Relaxed crystal structures

Cs3IrSn12 (Fm-3), relaxed in r2SCAN+rVV10:
{"group": "Fm-3", "cell": {"a": 13.581}, "sites": [["Ir", "4a", 0, 0, 0], ["Cs", "4b", 0.5, 0.5, 0.5], ["Cs", "8c", 0.25, 0.25, 0.25], ["Sn", "48h", 0, 0.1129, 0.1845]]}

Cs4PtSn9 (I4mm), relaxed in r2SCAN+rVV10:
{"group": "I4mm", "cell": {"a": 11.146, "c": 9.788}, "sites": [["Pt", "2a", 0, 0, 0], ["Sn", "2a", 0, 0, 0.2814], ["Sn", "8d", 0.225, 0, 0.1015], ["Sn", "8c", 0.1443, 0.1443, 0.8471], ["Cs", "8d", 0.2923, 0, 0.5051]]}

Cs4Sn4Ge5 (I4mm), relaxed in r2SCAN+rVV10:
{"group": "I4mm", "cell": {"a": 10.631, "c": 9.198}, "sites": [["Ge", "2a", 0, 0, 0.2714], ["Sn", "8d", 0.2074, 0, 0.088], ["Ge", "8c", 0.124, 0.124, 0.8397], ["Cs", "8d", 0.2889, 0, 0.5052]]}

Cs4PtSn9 (P4/nmm), relaxed in r2SCAN+rVV10:
{"group": "P4/nmm", "origin": 2, "cell": {"a": 11.119, "c": 9.849}, "sites": [["Pt", "2c", 0.25, 0.25, 0.2789], ["Sn", "2c", 0.25, 0.25, 0.5557], ["Sn", "8i", 0.25, 0.4773, 0.3763], ["Sn", "8j", 0.3922, 0.3922, 0.122], ["Cs", "8i", 0.25, 0.5447, 0.7758]]}

Cs4PtSn9 (Cmme), relaxed in r2SCAN+rVV10:
{"group": "Cmme", "cell": {"a": 15.742, "b": 15.815, "c": 9.823}, "sites": [["Pt", "4g", 0, 0.25, 0.2774], ["Sn", "4g", 0, 0.25, 0.5529], ["Sn", "8n", 0.1464, 0.25, 0.1335], ["Sn", "8m", 0, 0.3844, 0.1031], ["Sn", "16o", 0.1025, 0.3747, 0.3727], ["Cs", "16o", 0.1502, 0.3954, 0.7721]]}

Cs4IrSn8Sb (I4mm), relaxed in r2SCAN+rVV10:
{"group": "I4mm", "cell": {"a": 11.223, "c": 9.697}, "sites": [["Ir", "2a", 0, 0, 0], ["Sb", "2a", 0, 0, 0.27], ["Sn", "8d", 0.2265, 0, 0.0944], ["Sn", "8c", 0.1417, 0.1417, 0.8427], ["Cs", "8d", 0.2929, 0, 0.4998]]}

Cs4PtSn9 (I4mm), relaxed in PBEsol:
{"group": "I4mm", "cell": {"a": 11.103, "c": 9.742}, "sites": [["Pt", "2a", 0, 0, 0], ["Sn", "2a", 0, 0, 0.2825], ["Sn", "8d", 0.2256, 0, 0.1018], ["Sn", "8c", 0.1444, 0.1444, 0.8455], ["Cs", "8d", 0.2916, 0, 0.5053]]}

Cs4PtSn9 (P2/c), relaxed in r2SCAN+rVV10:
{"group": "P2/n", "cell": {"a": 11.255, "b": 9.767, "c": 11.287, "beta": 90.25}, "sites": [["Pt", "2e", 0.25, 0.2374, 0.25], ["Sn", "2e", 0.25, 0.5157, 0.25], ["Sn", "4g", 0.3438, 0.0872, 0.4303], ["Sn", "4g", 0.0809, 0.0651, 0.3367], ["Sn", "4g", 0.16, 0.3335, 0.4558], ["Sn", "4g", 0.4674, 0.3323, 0.3099], ["Cs", "4g", 0.5482, 0.7271, 0.2878], ["Cs", "4g", 0.2147, 0.7399, 0.5421]]}

Cs4PtSn9 (P63mc), relaxed in r2SCAN+rVV10:
{"group": "P6_3mc", "cell": {"a": 10.174, "c": 15.161}, "sites": [["Pt", "2b", "1/3", "2/3", 0], ["Sn", "6c", 0.1776, 0.8224, -0.0032], ["Sn", "6c", 0.4353, 0.5647, 0.1324], ["Sn", "6c", 0.4383, 0.5617, 0.8705], ["Cs", "2b", "1/3", "2/3", 0.3905], ["Cs", "6c", 0.8505, 0.1495, 0.1912]]}
